Relaxed surfaces of Ir3O7 (P-1)

Miller indices refer to the conventional cell with roughly a = 3.1 Å, b = 6.3 Å, c = 11.0 Å, alpha = 84.5°, beta = 84.8°, gamma = 90.0°. A slab's termination, or an adsorbate's site, needn't be the most stable one. Unless it was free, the lattice is the bulk crystal's, which may come from another functional.

A (001) slab (6 Ir and 14 O atoms, net moment 3.4 μB), relaxed in r2SCAN:
20
Lattice="3.1444 0 0 0.0172 6.3438 0 0 0 24.6147" pbc="T T F"
O 0.791 3.968 7.284
O 0.782 0.8 7.959
Ir 0.79 3.971 9.045
Ir 2.354 0.8 9.117
O 2.361 2.758 9.173
O 2.364 5.185 9.17
O 0.782 0.8 10.355
O 0.79 3.974 11.085
Ir 0.781 0.802 12.307
O 2.355 2.023 12.307
Ir 2.362 3.974 12.307
O 2.369 5.924 12.308
O 0.79 3.973 13.53
O 0.781 0.804 14.26
O 2.36 2.762 15.445
O 2.363 5.19 15.442
Ir 2.353 0.804 15.498
Ir 0.79 3.976 15.569
O 0.781 0.803 16.656
O 0.789 3.979 17.33

A (001) slab with H2O added as an adsorbate (2 H, 12 Ir and 29 O atoms, net moment 3.5 μB), relaxed in r2SCAN with the first 24 atoms held:
43
Lattice="6.2887 0 0 0.0172 6.3438 0 0 0 24.6147" pbc="T T F"
O 0.791 3.968 6.034
O 3.935 3.968 6.034
O 0.782 0.8 6.709
O 3.926 0.8 6.709
Ir 0.79 3.971 7.795
Ir 3.935 3.971 7.795
Ir 2.354 0.8 7.867
Ir 5.498 0.8 7.867
O 2.361 2.758 7.923
O 5.506 2.758 7.923
O 2.364 5.185 7.92
O 5.508 5.185 7.92
O 0.782 0.8 9.105
O 3.926 0.8 9.105
O 0.79 3.974 9.835
O 3.934 3.974 9.835
Ir 0.781 0.802 11.057
Ir 3.926 0.802 11.057
O 2.355 2.023 11.057
O 5.499 2.023 11.057
Ir 2.362 3.974 11.057
Ir 5.506 3.974 11.057
O 2.369 5.924 11.058
O 5.514 5.924 11.058
O 0.788 3.982 12.281
O 3.935 3.982 12.281
O 0.78 0.786 13.007
O 3.928 0.788 13.007
Ir 2.351 0.792 14.24
Ir 5.5 0.79 14.246
O 2.359 2.748 14.159
O 5.504 2.748 14.179
O 2.362 5.178 14.214
O 5.507 5.177 14.238
Ir 0.789 3.961 14.327
Ir 3.933 3.96 14.32
O 0.788 0.824 15.393
O 3.919 0.801 15.406
O 0.809 3.9 16.085
O 3.903 3.894 16.082
H 4.609 6.291 17.182
O 5.396 5.824 17.491
H 5.06 5.008 17.873

A (001) slab with NH3 added as an adsorbate (3 H, 12 Ir, 1 N and 28 O atoms, net moment 3.9 μB), relaxed in r2SCAN with the first 24 atoms held:
44
Lattice="6.2887 0 0 0.0172 6.3438 0 0 0 24.6147" pbc="T T F"
O 0.791 3.968 6.034
O 3.935 3.968 6.034
O 0.782 0.8 6.709
O 3.926 0.8 6.709
Ir 0.79 3.971 7.795
Ir 3.935 3.971 7.795
Ir 2.354 0.8 7.867
Ir 5.498 0.8 7.867
O 2.361 2.758 7.923
O 5.506 2.758 7.923
O 2.364 5.185 7.92
O 5.508 5.185 7.92
O 0.782 0.8 9.105
O 3.926 0.8 9.105
O 0.79 3.974 9.835
O 3.934 3.974 9.835
Ir 0.781 0.802 11.057
Ir 3.926 0.802 11.057
O 2.355 2.023 11.057
O 5.499 2.023 11.057
Ir 2.362 3.974 11.057
Ir 5.506 3.974 11.057
O 2.369 5.924 11.058
O 5.514 5.924 11.058
O 0.795 3.965 12.274
O 3.929 3.966 12.274
O 0.857 0.767 13.037
O 3.849 0.768 13.037
O 5.505 2.637 14.149
O 2.362 2.716 14.115
O 5.507 5.078 14.119
Ir 5.498 0.665 14.171
O 2.364 5.125 14.248
Ir 0.783 3.894 14.289
Ir 3.942 3.893 14.29
Ir 2.353 0.762 14.465
O 0.635 0.479 15.417
O 4.071 0.484 15.418
O 0.751 3.831 16.07
O 3.971 3.83 16.071
N 2.352 1.621 16.395
H 1.513 2.198 16.509
H 3.193 2.195 16.51
H 2.35 0.82 17.017

A (001) slab (12 Ir and 28 O atoms, net moment 3.5 μB), relaxed in r2SCAN with the first 24 atoms held:
40
Lattice="6.2887 0 0 0.0172 6.3438 0 0 0 24.6147" pbc="T T F"
O 0.791 3.968 6.034
O 3.935 3.968 6.034
O 0.782 0.8 6.709
O 3.926 0.8 6.709
Ir 0.79 3.971 7.795
Ir 3.935 3.971 7.795
Ir 2.354 0.8 7.867
Ir 5.498 0.8 7.867
O 2.361 2.758 7.923
O 5.506 2.758 7.923
O 2.364 5.185 7.92
O 5.508 5.185 7.92
O 0.782 0.8 9.105
O 3.926 0.8 9.105
O 0.79 3.974 9.835
O 3.934 3.974 9.835
Ir 0.781 0.802 11.057
Ir 3.926 0.802 11.057
O 2.355 2.023 11.057
O 5.499 2.023 11.057
Ir 2.362 3.974 11.057
Ir 5.506 3.974 11.057
O 2.369 5.924 11.058
O 5.514 5.924 11.058
O 0.79 3.974 12.28
O 3.934 3.974 12.28
O 0.781 0.801 13.007
O 3.925 0.801 13.007
Ir 2.353 0.799 14.246
Ir 5.497 0.799 14.246
O 2.36 2.756 14.193
O 5.504 2.756 14.193
O 2.362 5.186 14.2
O 5.507 5.186 14.2
Ir 0.789 3.971 14.324
Ir 3.934 3.971 14.324
O 0.78 0.8 15.401
O 3.925 0.8 15.401
O 0.788 3.964 16.084
O 3.934 3.964 16.085
